Relaxed crystal structures

CsOH·3H2O (P21/c), relaxed in r2SCAN+rVV10:
{"group": "P2_1/c", "cell": {"a": 8.597, "b": 5.923, "c": 12.125, "beta": 127.78}, "sites": [["Cs", "4e", 0.1822, 0.1578, 0.2428], ["O", "4e", 0.002, 0.7067, 0.0973], ["O", "4e", 0.2696, 0.6281, 0.4361], ["O", "4e", 0.3042, 0.5345, 0.111], ["O", "4e", 0.4957, 0.1831, 0.1369], ["H", "4e", 0.1129, 0.1207, 0.4807], ["H", "4e", 0.1152, 0.6448, 0.1048], ["H", "4e", 0.3013, 0.6491, 0.0518], ["H", "4e", 0.3419, 0.5129, 0.5102], ["H", "4e", 0.3532, 0.6577, 0.4073], ["H", "4e", 0.4294, 0.6295, 0.263], ["H", "4e", 0.4235, 0.1724, 0.6268]]}

Cs3SbO4 (Pmmn), relaxed in r2SCAN+rVV10:
{"group": "Pmmn", "origin": 2, "cell": {"a": 6.44, "b": 9.107, "c": 6.703}, "sites": [["Cs", "2a", 0.25, 0.25, 0.198], ["Cs", "4e", 0.25, 0.0038, 0.7159], ["Sb", "2b", 0.25, 0.75, 0.2909], ["O", "4e", 0.25, 0.5764, 0.1383], ["O", "4f", 0.5162, 0.25, 0.5387]]}

CsAsO3 (Pbcm), relaxed in r2SCAN+rVV10:
{"group": "Pbcm", "cell": {"a": 6.034, "b": 11.52, "c": 5.297}, "sites": [["Cs", "4d", 0.9544, 0.3898, 0.25], ["As", "4d", 0.4755, 0.1601, 0.25], ["O", "4d", 0.2044, 0.1506, 0.25], ["O", "4d", 0.6466, 0.0499, 0.25], ["O", "4c", 0.5716, 0.25, 0]]}

CsAsO3 (P21/c), relaxed in r2SCAN+rVV10:
{"group": "P2_1/c", "cell": {"a": 6.893, "b": 4.442, "c": 13.901, "beta": 112.37}, "sites": [["Cs", "4e", 0.1854, 0.152, 0.4079], ["As", "4e", 0.3587, 0.5059, 0.6773], ["O", "4e", 0.1462, 0.1644, 0.1754], ["O", "4e", 0.3634, 0.6774, 0.5739], ["O", "4e", 0.425, 0.745, 0.285]]}

Cs4TeO5 (I4), relaxed in r2SCAN+rVV10:
{"group": "I4", "cell": {"a": 8.745, "c": 6}, "sites": [["Cs", "8c", 0.1982, 0.4083, 0.94], ["Te", "2a", 0, 0, -0.0263], ["O", "2a", 0, 0, 0.2837], ["O", "8c", 0.2024, 0.0737, 0.9142]]}

Cs5As3O10 (C2), relaxed in r2SCAN+rVV10:
{"group": "C2", "cell": {"a": 11.625, "b": 6.644, "c": 11.516, "beta": 116.85}, "sites": [["Cs", "4c", 0.3574, 0.055, 0.1268], ["Cs", "4c", 0.7775, 1.0119, 0.3509], ["Cs", "2b", 0, 0.5116, 0.5], ["As", "2a", 0, 0.1774, 0], ["As", "4c", 0.0803, 1.0195, 0.2806], ["O", "4c", 0.1321, 0.3093, 0.0842], ["O", "4c", -0.0264, 1.0089, 0.1037], ["O", "4c", 0.2296, 0.9772, 0.3018], ["O", "4c", 0.0533, 0.2444, 0.3277], ["O", "4c", 0.0229, 0.831, 0.335]]}

Cs5As3O10 (P212121), relaxed in r2SCAN+rVV10:
{"group": "P2_12_12_1", "cell": {"a": 8.514, "b": 8.554, "c": 20.642}, "sites": [["Cs", "4a", 0.0051, 0.2251, 0.3786], ["Cs", "4a", 0.2194, 0.9742, 0.73], ["Cs", "4a", 0.2357, 0.5006, 0.4975], ["Cs", "4a", 0.2384, 0.9475, 0.5369], ["Cs", "4a", 0.2432, 0.5033, 0.7439], ["As", "4a", 0.0217, 0.7884, 0.8928], ["As", "4a", 0.0371, 0.7694, 0.3518], ["As", "4a", 0.0907, 0.1693, 0.8777], ["O", "4a", 0.0023, 0.4898, 0.6343], ["O", "4a", 0.039, 0.7834, 0.2709], ["O", "4a", 0.0433, 0.2386, 0.9497], ["O", "4a", 0.0478, 0.2686, 0.8118], ["O", "4a", 0.0555, 0.5861, 0.3779], ["O", "4a", 0.0611, 0.7948, 0.9723], ["O", "4a", 0.1071, 0.3705, 0.1136], ["O", "4a", 0.157, 0.2198, 0.6242], ["O", "4a", 0.1669, 0.7209, 0.8472], ["O", "4a", 0.2086, 0.8847, 0.3794]]}

Cs5As3O10 (P41212), relaxed in r2SCAN+rVV10:
{"group": "P4_12_12", "cell": {"a": 8.433, "c": 20.706}, "sites": [["Cs", "4a", 0.2036, 0.2036, 0], ["Cs", "8b", 0.0013, 0.9572, 0.8394], ["Cs", "8b", 0.0097, 0.4871, 0.3837], ["As", "4a", 0.8447, 0.8447, 0], ["As", "8b", 0.2193, 0.7452, 0.0242], ["O", "8b", 0.0496, 0.835, 0.9831], ["O", "8b", 0.0523, 0.2854, 0.7563], ["O", "8b", 0.1327, 0.3428, 0.2609], ["O", "8b", 0.2017, 0.783, 0.1032], ["O", "8b", 0.2027, 0.2427, 0.5684]]}

Cs4TeO5 (C2), relaxed in r2SCAN:
{"group": "I2", "cell": {"a": 9.369, "b": 6.425, "c": 8.122, "beta": 95.26}, "sites": [["Cs", "4c", 0.3891, 1.0055, 0.2137], ["Cs", "4c", 0.1972, 0.966, 0.5941], ["Te", "2a", 0, -0.0039, 0], ["O", "2a", 0, 0.2881, 0], ["O", "4c", 0.0713, 0.9951, 0.231], ["O", "4c", 0.167, 0.856, 0.9472]]}

Cs5As3O10 (P41212), relaxed in r2SCAN:
{"group": "P4_12_12", "cell": {"a": 8.53, "c": 20.967}, "sites": [["Cs", "4a", 0.2076, 0.2076, 0], ["Cs", "8b", -0.0014, 0.9535, 0.8392], ["Cs", "8b", 0.0078, 0.4883, 0.3835], ["As", "4a", 0.8445, 0.8445, 0], ["As", "8b", 0.2173, 0.7492, 0.024], ["O", "8b", 0.0469, 0.8336, 0.9832], ["O", "8b", 0.0583, 0.2826, 0.7564], ["O", "8b", 0.1393, 0.3496, 0.2608], ["O", "8b", 0.1988, 0.7862, 0.102], ["O", "8b", 0.2031, 0.2421, 0.5675]]}

Cs5As3O10 (C2/c), relaxed in r2SCAN+rVV10:
{"group": "C2/c", "cell": {"a": 11.904, "b": 12.21, "c": 11.919, "beta": 120.6}, "sites": [["Cs", "4e", 0, 0.3315, 0.25], ["Cs", "8f", 0.1233, 0.6343, 0.4625], ["Cs", "8f", 0.3707, 0.3726, 0.4509], ["As", "4e", 0, 0.9635, 0.25], ["As", "8f", 0.2611, 0.1065, 0.2931], ["O", "8f", 0.0925, 0.0585, 0.2197], ["O", "8f", 0.3408, 0.0105, 0.2615], ["O", "8f", 0.2346, 0.2231, 0.2112], ["O", "8f", 0.3194, 0.1231, 0.4527], ["O", "8f", 0.0892, 0.8974, 0.3881]]}

Cs5As3O10 (C2/c), relaxed in r2SCAN+rVV10:
{"group": "C2/c", "cell": {"a": 11.621, "b": 6.653, "c": 23.021, "beta": 116.9}, "sites": [["Cs", "8f", 0.3565, 0.0404, 0.3133], ["Cs", "8f", 0.7771, -0.0005, 0.4256], ["Cs", "4b", 0, 0.5, 0.5], ["As", "4e", 0, 0.166, 0.25], ["As", "8f", 0.0794, 0.0063, 0.3902], ["O", "8f", 0.1321, 0.2976, 0.2925], ["O", "8f", 0.9728, 0.9981, 0.3017], ["O", "8f", 0.2287, 0.9624, 0.401], ["O", "8f", 0.0537, 0.2307, 0.4145], ["O", "8f", 0.0207, 0.8183, 0.4168]]}
